Relaxed crystal structures

Y4PbS2 (Cmcm), relaxed in r2SCAN:
{"group": "Cmcm", "cell": {"a": 4.056, "b": 13.028, "c": 13.392}, "sites": [["Y", "4a", 0, 0, 0], ["Y", "4c", 0, 0.4309, 0.25], ["Y", "8f", 0, 0.2642, 0.6159], ["Pb", "4c", 0, 0.1089, 0.25], ["S", "8f", 0, 0.3672, 0.0581]]}
